Relaxed structures from a DFT study of Rh(hfac)(CO) adsorbed on Rh(211)

They can include metastable forms and reference structures, such as a clean host or a free molecule. Learned potentials proposed many of the starting structures, and made any amorphous part.

A slab (C6F6HO3Rh121), relaxed in rev-vdW-DF2 with the first 60 atoms held:
137
Lattice="13.4753 0 0 -2.6951 13.2031 0 0 0 25" pbc="T T F"
Rh 6.738 0 6
Rh -0.27 1.32 6
Rh 6.199 2.641 6
Rh -0.808 3.961 6
Rh 5.66 5.281 6
Rh -1.347 6.601 6
Rh 5.121 7.922 6
Rh -1.887 9.242 6
Rh 4.582 10.562 6
Rh -2.426 11.883 6
Rh 2.156 0.44 6.778
Rh 8.624 1.76 6.778
Rh 1.617 3.081 6.778
Rh 8.085 4.401 6.778
Rh 1.078 5.721 6.778
Rh 7.546 7.042 6.778
Rh 0.539 8.362 6.778
Rh 7.007 9.682 6.778
Rh 0 11.002 6.778
Rh 6.468 12.323 6.778
Rh 11.05 0.88 7.556
Rh 4.043 2.2 7.556
Rh 10.511 3.521 7.556
Rh 3.504 4.841 7.556
Rh 9.972 6.161 7.556
Rh 2.965 7.482 7.556
Rh 9.433 8.802 7.556
Rh 2.426 10.122 7.556
Rh 8.894 11.443 7.556
Rh 1.887 12.763 7.556
Rh 0 0 8.334
Rh 6.468 1.32 8.334
Rh -0.539 2.641 8.334
Rh 5.929 3.961 8.334
Rh -1.078 5.281 8.334
Rh 5.39 6.601 8.334
Rh -1.617 7.922 8.334
Rh 4.851 9.242 8.334
Rh -2.156 10.562 8.334
Rh 4.312 11.883 8.334
Rh 8.894 0.44 9.112
Rh 1.887 1.76 9.112
Rh 8.355 3.081 9.112
Rh 1.347 4.401 9.112
Rh 7.816 5.721 9.112
Rh 0.808 7.042 9.112
Rh 7.277 8.362 9.112
Rh 0.27 9.682 9.112
Rh 6.738 11.002 9.112
Rh -0.269 12.323 9.112
Rh 4.312 0.88 9.89
Rh 10.78 2.2 9.89
Rh 3.773 3.521 9.89
Rh 10.241 4.841 9.89
Rh 3.234 6.161 9.89
Rh 9.702 7.482 9.89
Rh 2.695 8.802 9.89
Rh 9.163 10.122 9.89
Rh 2.156 11.443 9.89
Rh 8.624 12.763 9.89
Rh 13.195 1.322 10.646
Rh 6.718 0 10.658
Rh 6.177 2.636 10.666
Rh 12.654 3.959 10.651
Rh 5.64 5.273 10.654
Rh 12.109 6.598 10.652
Rh 5.099 7.915 10.653
Rh 11.57 9.24 10.653
Rh 4.559 10.56 10.652
Rh 11.031 11.881 10.653
Rh 2.129 0.435 11.393
Rh 8.604 1.749 11.39
Rh 1.593 3.072 11.396
Rh 8.056 4.38 11.423
Rh 1.049 5.717 11.392
Rh 7.513 7.03 11.395
Rh 0.509 8.362 11.394
Rh 6.971 9.679 11.394
Rh -0.029 11.002 11.4
Rh 6.434 12.321 11.396
Rh 11.053 0.892 12.169
Rh 4.04 2.181 12.219
Rh 10.488 3.518 12.19
Rh 3.499 4.831 12.19
Rh 9.968 6.159 12.171
Rh 2.959 7.492 12.184
Rh 9.428 8.804 12.173
Rh 2.419 10.142 12.21
Rh 8.889 11.447 12.172
Rh 1.894 12.766 12.178
Rh 13.471 0.01 13.032
Rh 6.47 1.319 12.995
Rh 12.926 2.649 13.034
Rh 5.911 3.984 13.019
Rh 12.394 5.285 13.038
Rh 5.388 6.611 13.036
Rh -1.618 7.927 13.034
Rh 4.854 9.241 13.03
Rh -2.157 10.569 13.042
Rh 4.317 11.867 13.008
Rh 8.929 0.417 13.726
Rh 1.848 1.765 13.691
Rh 1.319 4.406 13.687
Rh 7.807 5.737 13.693
Rh 0.79 7.042 13.689
Rh 7.263 8.368 13.692
Rh 0.245 9.676 13.696
Rh 6.73 11.003 13.697
Rh -0.302 12.331 13.691
Rh 8.316 3.083 13.86
Rh 10.778 2.193 14.427
Rh 3.696 3.545 14.432
Rh 10.22 4.864 14.418
Rh 3.167 6.156 14.415
Rh 9.651 7.486 14.409
Rh 2.641 8.773 14.422
Rh 9.114 10.11 14.409
Rh 8.587 12.748 14.41
Rh 4.212 0.902 14.508
Rh 2.103 11.419 14.47
Rh 7.243 1.236 15.473
C 7.836 3.101 15.791
O 4.248 12.511 16.062
C 3.064 12.003 16.324
C 1.837 12.796 16.359
C 4.585 1.049 16.605
O 7.89 3.827 16.715
H 0.945 12.298 16.75
O 5.681 1.735 16.774
F 4.071 9.91 16.907
F 3.261 2.966 17.144
F 2.238 1.027 17.154
C 3.155 10.823 17.304
C 3.417 1.639 17.415
F 1.966 10.179 17.44
F 3.52 11.263 18.529
F 3.651 1.528 18.738

A slab (C6F6HO3Rh121), relaxed in rev-vdW-DF2 with the first 60 atoms held:
137
Lattice="13.4753 0 0 -2.6951 13.2031 0 0 0 25" pbc="T T F"
Rh 6.738 0 6
Rh -0.27 1.32 6
Rh 6.199 2.641 6
Rh -0.808 3.961 6
Rh 5.66 5.281 6
Rh -1.347 6.601 6
Rh 5.121 7.922 6
Rh -1.887 9.242 6
Rh 4.582 10.562 6
Rh -2.426 11.883 6
Rh 2.156 0.44 6.778
Rh 8.624 1.76 6.778
Rh 1.617 3.081 6.778
Rh 8.085 4.401 6.778
Rh 1.078 5.721 6.778
Rh 7.546 7.042 6.778
Rh 0.539 8.362 6.778
Rh 7.007 9.682 6.778
Rh 0 11.002 6.778
Rh 6.468 12.323 6.778
Rh 11.05 0.88 7.556
Rh 4.043 2.2 7.556
Rh 10.511 3.521 7.556
Rh 3.504 4.841 7.556
Rh 9.972 6.161 7.556
Rh 2.965 7.482 7.556
Rh 9.433 8.802 7.556
Rh 2.426 10.122 7.556
Rh 8.894 11.443 7.556
Rh 1.887 12.763 7.556
Rh 0 0 8.334
Rh 6.468 1.32 8.334
Rh -0.539 2.641 8.334
Rh 5.929 3.961 8.334
Rh -1.078 5.281 8.334
Rh 5.39 6.601 8.334
Rh -1.617 7.922 8.334
Rh 4.851 9.242 8.334
Rh -2.156 10.562 8.334
Rh 4.312 11.883 8.334
Rh 8.894 0.44 9.112
Rh 1.887 1.76 9.112
Rh 8.355 3.081 9.112
Rh 1.347 4.401 9.112
Rh 7.816 5.721 9.112
Rh 0.808 7.042 9.112
Rh 7.277 8.362 9.112
Rh 0.27 9.682 9.112
Rh 6.738 11.002 9.112
Rh -0.269 12.323 9.112
Rh 4.312 0.88 9.89
Rh 10.78 2.2 9.89
Rh 3.773 3.521 9.89
Rh 10.241 4.841 9.89
Rh 3.234 6.161 9.89
Rh 9.702 7.482 9.89
Rh 2.695 8.802 9.89
Rh 9.163 10.122 9.89
Rh 2.156 11.443 9.89
Rh 8.624 12.763 9.89
Rh 6.715 0.003 10.645
Rh 6.177 2.642 10.649
Rh 5.64 5.278 10.649
Rh 4.56 10.559 10.645
Rh 13.183 1.317 10.661
Rh 12.646 3.957 10.652
Rh 12.107 6.599 10.656
Rh 5.097 7.918 10.658
Rh 11.564 9.235 10.656
Rh 11.032 11.883 10.652
Rh 2.128 0.428 11.398
Rh 8.597 1.754 11.394
Rh 1.584 3.073 11.396
Rh 8.054 4.395 11.389
Rh 1.044 5.717 11.398
Rh 7.518 7.042 11.396
Rh 0.511 8.357 11.4
Rh 6.979 9.678 11.395
Rh -0.034 10.992 11.404
Rh 6.442 12.32 11.391
Rh 11.052 0.863 12.206
Rh 4.04 2.196 12.179
Rh 10.512 3.512 12.181
Rh 3.498 4.841 12.182
Rh 9.968 6.174 12.179
Rh 2.963 7.482 12.184
Rh 9.43 8.824 12.208
Rh 2.421 10.121 12.174
Rh 8.889 11.452 12.205
Rh 1.885 12.754 12.187
Rh 13.47 0.001 13.027
Rh 6.462 1.334 13.023
Rh -0.534 2.638 13.039
Rh 5.923 3.969 13.035
Rh 12.39 5.276 13.03
Rh 5.395 6.601 13.026
Rh -1.604 7.929 13.044
Rh 4.86 9.233 13.017
Rh 11.314 10.57 13.021
Rh 4.319 11.913 12.988
Rh 8.862 0.465 13.688
Rh 1.877 1.748 13.695
Rh 8.329 3.091 13.688
Rh 1.333 4.399 13.693
Rh 7.799 5.713 13.688
Rh 0.806 7.045 13.697
Rh 7.279 8.347 13.699
Rh 0.261 9.689 13.707
Rh 6.708 10.994 13.694
Rh -0.255 12.312 13.704
Rh 4.259 0.873 14.42
Rh 10.712 2.221 14.412
Rh 3.715 3.5 14.413
Rh 10.181 4.831 14.41
Rh 3.183 6.123 14.42
Rh 9.656 7.444 14.416
Rh 2.165 11.444 14.442
Rh 2.663 8.764 14.501
Rh 9.113 10.112 14.472
Rh 8.547 12.773 14.534
Rh 4.569 10.543 15.283
C 3.83 8.894 16.105
O 8.947 10.527 16.427
F -2.015 11.625 16.454
C 9.073 11.843 16.474
O 6.038 11.348 16.58
F 7.146 0.352 16.733
C 7.983 12.78 16.665
F 13.357 0.426 16.83
C 6.587 12.464 16.771
C 10.44 12.303 17.018
H 10.958 0.551 17.072
O 4.076 8.269 17.073
F 8.873 1.626 17.156
C 8.361 0.381 17.319
F 10.492 12.075 18.355
F 8.184 0.187 18.647

A slab (C6F6HO3Rh121), relaxed in rev-vdW-DF2 with the first 60 atoms held:
137
Lattice="13.4753 0 0 -2.6951 13.2031 0 0 0 25" pbc="T T F"
Rh 6.738 0 6
Rh -0.27 1.32 6
Rh 6.199 2.641 6
Rh -0.808 3.961 6
Rh 5.66 5.281 6
Rh -1.347 6.601 6
Rh 5.121 7.922 6
Rh -1.887 9.242 6
Rh 4.582 10.562 6
Rh -2.426 11.883 6
Rh 2.156 0.44 6.778
Rh 8.624 1.76 6.778
Rh 1.617 3.081 6.778
Rh 8.085 4.401 6.778
Rh 1.078 5.721 6.778
Rh 7.546 7.042 6.778
Rh 0.539 8.362 6.778
Rh 7.007 9.682 6.778
Rh 0 11.002 6.778
Rh 6.468 12.323 6.778
Rh 11.05 0.88 7.556
Rh 4.043 2.2 7.556
Rh 10.511 3.521 7.556
Rh 3.504 4.841 7.556
Rh 9.972 6.161 7.556
Rh 2.965 7.482 7.556
Rh 9.433 8.802 7.556
Rh 2.426 10.122 7.556
Rh 8.894 11.443 7.556
Rh 1.887 12.763 7.556
Rh 0 0 8.334
Rh 6.468 1.32 8.334
Rh -0.539 2.641 8.334
Rh 5.929 3.961 8.334
Rh -1.078 5.281 8.334
Rh 5.39 6.601 8.334
Rh -1.617 7.922 8.334
Rh 4.851 9.242 8.334
Rh -2.156 10.562 8.334
Rh 4.312 11.883 8.334
Rh 8.894 0.44 9.112
Rh 1.887 1.76 9.112
Rh 8.355 3.081 9.112
Rh 1.347 4.401 9.112
Rh 7.816 5.721 9.112
Rh 0.808 7.042 9.112
Rh 7.277 8.362 9.112
Rh 0.27 9.682 9.112
Rh 6.738 11.002 9.112
Rh -0.269 12.323 9.112
Rh 4.312 0.88 9.89
Rh 10.78 2.2 9.89
Rh 3.773 3.521 9.89
Rh 10.241 4.841 9.89
Rh 3.234 6.161 9.89
Rh 9.702 7.482 9.89
Rh 2.695 8.802 9.89
Rh 9.163 10.122 9.89
Rh 2.156 11.443 9.89
Rh 8.624 12.763 9.89
Rh 13.187 1.312 10.647
Rh 12.647 3.959 10.648
Rh 6.177 2.637 10.651
Rh 5.639 5.277 10.65
Rh 12.111 6.603 10.657
Rh 5.102 7.915 10.651
Rh 11.576 9.244 10.654
Rh 4.566 10.556 10.656
Rh 11.04 11.877 10.656
Rh 4.023 13.196 10.663
Rh 2.127 0.423 11.397
Rh 8.594 1.748 11.396
Rh 1.584 3.071 11.384
Rh 8.051 4.395 11.392
Rh 1.044 5.727 11.399
Rh 7.513 7.041 11.396
Rh 0.511 8.376 11.425
Rh 6.984 9.681 11.407
Rh -0.017 10.988 11.415
Rh 6.448 12.309 11.404
Rh 11.048 0.876 12.173
Rh 4.039 2.193 12.182
Rh 10.504 3.521 12.171
Rh 3.498 4.842 12.172
Rh 9.97 6.163 12.174
Rh 2.958 7.498 12.185
Rh 9.435 8.806 12.177
Rh 2.419 10.13 12.197
Rh 8.865 11.435 12.201
Rh 1.88 12.758 12.188
Rh 13.458 0.004 13.031
Rh 6.474 1.323 13.027
Rh 12.93 2.641 13.029
Rh 5.928 3.964 13.034
Rh 12.383 5.273 13.029
Rh 5.394 6.606 13.028
Rh -1.613 7.929 13.029
Rh 4.853 9.215 13.026
Rh -2.146 10.563 13.04
Rh 4.317 11.912 13
Rh 8.898 0.464 13.701
Rh 1.853 1.771 13.683
Rh 8.338 3.085 13.691
Rh 1.32 4.383 13.682
Rh 7.805 5.714 13.691
Rh 0.796 7.008 13.684
Rh 7.288 8.345 13.701
Rh -0.307 12.339 13.673
Rh 0.251 9.671 13.858
Rh 6.713 10.998 13.904
Rh 4.241 0.919 14.415
Rh 10.733 2.209 14.413
Rh 3.701 3.514 14.405
Rh 10.186 4.829 14.411
Rh 3.192 6.1 14.407
Rh 9.662 7.456 14.417
Rh 9.155 10.092 14.421
Rh 8.603 12.787 14.42
Rh 2.688 8.695 14.459
Rh 2.087 11.548 14.528
Rh 4.432 10.549 15.182
C 6.29 11.001 15.862
C 0.628 9.525 16.049
O 1.582 8.588 16.142
C 1.005 10.937 16.287
F -1.076 7.867 16.417
H 0.168 11.608 16.503
F -1.678 9.97 16.591
C 2.311 11.409 16.703
C -0.654 9.097 16.786
O 3.389 10.692 16.941
O 6.801 11.176 16.905
F 4.056 0.427 17.012
F 6.233 0.21 17.154
C 2.378 12.779 17.402
F -0.422 9.054 18.123
F 2.257 12.631 18.735

A slab (C6F6HO3Rh121), relaxed in rev-vdW-DF2 with the first 60 atoms held:
137
Lattice="13.4753 0 0 -2.6951 13.2031 0 0 0 25" pbc="T T F"
Rh 6.738 0 6
Rh -0.27 1.32 6
Rh 6.199 2.641 6
Rh -0.808 3.961 6
Rh 5.66 5.281 6
Rh -1.347 6.601 6
Rh 5.121 7.922 6
Rh -1.887 9.242 6
Rh 4.582 10.562 6
Rh -2.426 11.883 6
Rh 2.156 0.44 6.778
Rh 8.624 1.76 6.778
Rh 1.617 3.081 6.778
Rh 8.085 4.401 6.778
Rh 1.078 5.721 6.778
Rh 7.546 7.042 6.778
Rh 0.539 8.362 6.778
Rh 7.007 9.682 6.778
Rh 0 11.002 6.778
Rh 6.468 12.323 6.778
Rh 11.05 0.88 7.556
Rh 4.043 2.2 7.556
Rh 10.511 3.521 7.556
Rh 3.504 4.841 7.556
Rh 9.972 6.161 7.556
Rh 2.965 7.482 7.556
Rh 9.433 8.802 7.556
Rh 2.426 10.122 7.556
Rh 8.894 11.443 7.556
Rh 1.887 12.763 7.556
Rh 0 0 8.334
Rh 6.468 1.32 8.334
Rh -0.539 2.641 8.334
Rh 5.929 3.961 8.334
Rh -1.078 5.281 8.334
Rh 5.39 6.601 8.334
Rh -1.617 7.922 8.334
Rh 4.851 9.242 8.334
Rh -2.156 10.562 8.334
Rh 4.312 11.883 8.334
Rh 8.894 0.44 9.112
Rh 1.887 1.76 9.112
Rh 8.355 3.081 9.112
Rh 1.347 4.401 9.112
Rh 7.816 5.721 9.112
Rh 0.808 7.042 9.112
Rh 7.277 8.362 9.112
Rh 0.27 9.682 9.112
Rh 6.738 11.002 9.112
Rh -0.269 12.323 9.112
Rh 4.312 0.88 9.89
Rh 10.78 2.2 9.89
Rh 3.773 3.521 9.89
Rh 10.241 4.841 9.89
Rh 3.234 6.161 9.89
Rh 9.702 7.482 9.89
Rh 2.695 8.802 9.89
Rh 9.163 10.122 9.89
Rh 2.156 11.443 9.89
Rh 8.624 12.763 9.89
Rh 13.191 1.321 10.647
Rh 12.654 3.961 10.644
Rh 12.109 6.595 10.646
Rh 6.714 0 10.661
Rh 6.18 2.631 10.67
Rh 5.646 5.273 10.657
Rh 5.105 7.917 10.652
Rh 11.565 9.237 10.65
Rh 4.565 10.57 10.666
Rh 11.024 11.876 10.655
Rh 2.121 0.432 11.4
Rh 8.588 1.765 11.421
Rh 1.598 3.073 11.391
Rh 8.06 4.378 11.424
Rh 1.052 5.715 11.394
Rh 7.516 7.026 11.396
Rh 0.505 8.355 11.394
Rh 6.981 9.688 11.4
Rh -0.032 10.994 11.396
Rh 6.429 12.337 11.432
Rh 11.038 0.887 12.172
Rh 4.04 2.202 12.175
Rh 10.503 3.524 12.171
Rh 3.51 4.841 12.184
Rh 9.973 6.153 12.177
Rh 2.965 7.483 12.181
Rh 9.421 8.814 12.175
Rh 2.419 10.12 12.169
Rh 8.884 11.476 12.212
Rh 1.871 12.761 12.185
Rh 13.462 0.008 13.029
Rh 6.459 1.353 13.036
Rh -0.517 2.657 12.991
Rh 5.94 3.96 13.031
Rh -1.065 5.277 13.027
Rh 5.392 6.603 13.037
Rh 11.845 7.907 13.023
Rh 4.855 9.236 13.034
Rh 11.313 10.559 13.039
Rh 4.306 11.837 13.027
Rh 1.882 1.754 13.691
Rh 1.345 4.394 13.692
Rh 7.807 5.716 13.699
Rh 0.795 7.044 13.691
Rh 7.26 8.352 13.693
Rh 0.235 9.666 13.679
Rh 6.744 10.99 13.708
Rh -0.328 12.305 13.687
Rh 8.902 0.444 13.756
Rh 8.371 3.072 13.898
Rh 10.865 2.252 14.413
Rh 3.715 3.507 14.421
Rh 10.219 4.903 14.413
Rh 3.175 6.153 14.415
Rh 9.645 7.488 14.408
Rh 2.624 8.793 14.415
Rh 9.121 10.091 14.417
Rh 4.196 0.861 14.496
Rh 2.078 11.409 14.487
Rh 8.61 12.78 14.502
Rh 3.87 13.186 15.252
O 8.265 0.909 15.815
C 8.539 2.254 15.934
C 2.063 12.768 16.057
C 9.955 2.503 16.311
O 10.92 0.203 16.39
C 11.013 1.523 16.458
F 6.266 2.838 16.512
F -0.093 1.365 16.735
H 10.144 3.472 16.787
C 7.56 2.971 16.881
F 7.834 4.297 16.964
F 12.485 3.328 17.094
C 12.28 1.989 17.199
O 1.685 12.677 17.182
F 7.665 2.46 18.134
F 12.171 1.701 18.518
